Relaxed crystal structures

SrCdB8O14 (Pm), relaxed in r2SCAN:
{"group": "Pm", "cell": {"a": 4.401, "b": 10.683, "c": 4.21, "beta": 89.51}, "sites": [["Cd", "1a", 0.3369, 0, 0.9892], ["Sr", "1b", 0.7087, 0.5, 0.4269], ["B", "2c", 0.1727, 0.3774, 0.9583], ["B", "2c", 0.8274, 0.1195, 0.459], ["B", "2c", 0.6765, 0.2476, 0.9342], ["B", "2c", 0.3232, 0.2494, 0.4353], ["O", "1a", 0.7244, 0, 0.3476], ["O", "1b", 0.2726, 0.5, 0.8546], ["O", "2c", 0.8557, 0.3575, 0.8835], ["O", "2c", 0.1471, 0.1376, 0.383], ["O", "2c", 0.2224, 0.3628, 0.2963], ["O", "2c", 0.7677, 0.1321, 0.7963], ["O", "2c", 0.6354, 0.2226, 0.2931], ["O", "2c", 0.3663, 0.2767, 0.7911]]}

SrCdB8O14 (Pm), relaxed in r2SCAN:
{"group": "Pm", "cell": {"a": 6.086, "b": 10.68, "c": 6.088, "beta": 92.48}, "sites": [["Cd", "1a", 0.658, 0, 0.3269], ["Sr", "1a", 0.1111, 0, 0.8157], ["Cd", "1b", 0.0755, 0.5, 0.4104], ["Sr", "1b", 0.5701, 0.5, 0.8615], ["B", "2c", 0.5663, 0.3803, 0.3873], ["B", "2c", 0.0648, 0.3777, 0.8977], ["B", "2c", 0.1482, 0.1218, 0.3148], ["B", "2c", 0.6368, 0.12, 0.8157], ["B", "2c", 0.8047, 0.2476, 0.1302], ["B", "2c", 0.3064, 0.2501, 0.6268], ["B", "2c", 0.88, 0.2507, 0.5533], ["B", "2c", 0.3775, 0.2511, 0.0573], ["O", "1a", 0.533, 0, 0.8084], ["O", "1a", 0.0416, 0, 0.3167], ["O", "1b", 0.565, 0.5, 0.2837], ["O", "1b", 0.06, 0.5, 0.7911], ["O", "2c", 0.8683, 0.356, 0.0129], ["O", "2c", 0.3685, 0.3633, 0.5143], ["O", "2c", 0.7635, 0.1395, 0.6186], ["O", "2c", 0.2647, 0.1405, 0.1177], ["O", "2c", 0.2592, 0.3649, 0.0373], ["O", "2c", 0.7639, 0.3661, 0.5313], ["O", "2c", 0.7783, 0.1316, 0.015], ["O", "2c", 0.2906, 0.1372, 0.5075], ["O", "2c", 0.4635, 0.2245, 0.8278], ["O", "2c", 0.9631, 0.2216, 0.3287], ["O", "2c", 0.5779, 0.2776, 0.2135], ["O", "2c", 0.0794, 0.276, 0.7122]]}

SrCdB8O14 (Pmn21), relaxed in r2SCAN:
{"group": "Pmn2_1", "cell": {"a": 10.668, "b": 8.789, "c": 4.208}, "sites": [["Cd", "2a", 0, 0.1609, 0.9837], ["Sr", "2a", 0, 0.6487, 0.9281], ["B", "4b", 0.3803, 0.0847, 0.9605], ["B", "4b", 0.378, 0.5885, 0.9571], ["B", "4b", 0.248, 0.3359, 0.9347], ["B", "4b", 0.2501, 0.8411, 0.9352], ["O", "2a", 0, 0.366, 0.341], ["O", "2a", 0, 0.8581, 0.3611], ["O", "4b", 0.3564, 0.4291, 0.8875], ["O", "4b", 0.3638, 0.9255, 0.8793], ["O", "4b", 0.3628, 0.1066, 0.2978], ["O", "4b", 0.3682, 0.6197, 0.2955], ["O", "4b", 0.224, 0.3157, 0.2932], ["O", "4b", 0.2223, 0.8187, 0.2916]]}

SrCdB8O14 (Pm), relaxed in r2SCAN:
{"group": "Pm", "cell": {"a": 4.403, "b": 10.682, "c": 8.409, "beta": 89.98}, "sites": [["Cd", "1a", 0.3432, 0, 0.4864], ["Sr", "1a", 0.2912, 0, 0.9704], ["Cd", "1b", 0.6588, 0.5, 0.2344], ["Sr", "1b", 0.7094, 0.5, 0.7197], ["B", "2c", 0.1709, 0.3779, 0.4777], ["B", "2c", 0.1734, 0.3805, 0.9811], ["B", "2c", 0.8248, 0.1202, 0.2308], ["B", "2c", 0.8301, 0.1219, 0.7278], ["B", "2c", 0.6729, 0.2496, 0.4657], ["B", "2c", 0.6798, 0.2491, 0.9695], ["B", "2c", 0.3238, 0.2515, 0.2185], ["B", "2c", 0.3225, 0.2502, 0.7165], ["O", "1a", 0.7329, 0, 0.173], ["O", "1a", 0.7194, 0, 0.6786], ["O", "1b", 0.2795, 0.5, 0.4299], ["O", "1b", 0.2685, 0.5, 0.9211], ["O", "2c", 0.8532, 0.3603, 0.4345], ["O", "2c", 0.8545, 0.3603, 0.9506], ["O", "2c", 0.1405, 0.1435, 0.1965], ["O", "2c", 0.1499, 0.137, 0.687], ["O", "2c", 0.2429, 0.3686, 0.1488], ["O", "2c", 0.2129, 0.3622, 0.6476], ["O", "2c", 0.7599, 0.1326, 0.3997], ["O", "2c", 0.7852, 0.1373, 0.8967], ["O", "2c", 0.63, 0.2195, 0.1461], ["O", "2c", 0.6374, 0.2258, 0.6458], ["O", "2c", 0.3646, 0.2784, 0.3969], ["O", "2c", 0.3659, 0.276, 0.8952]]}
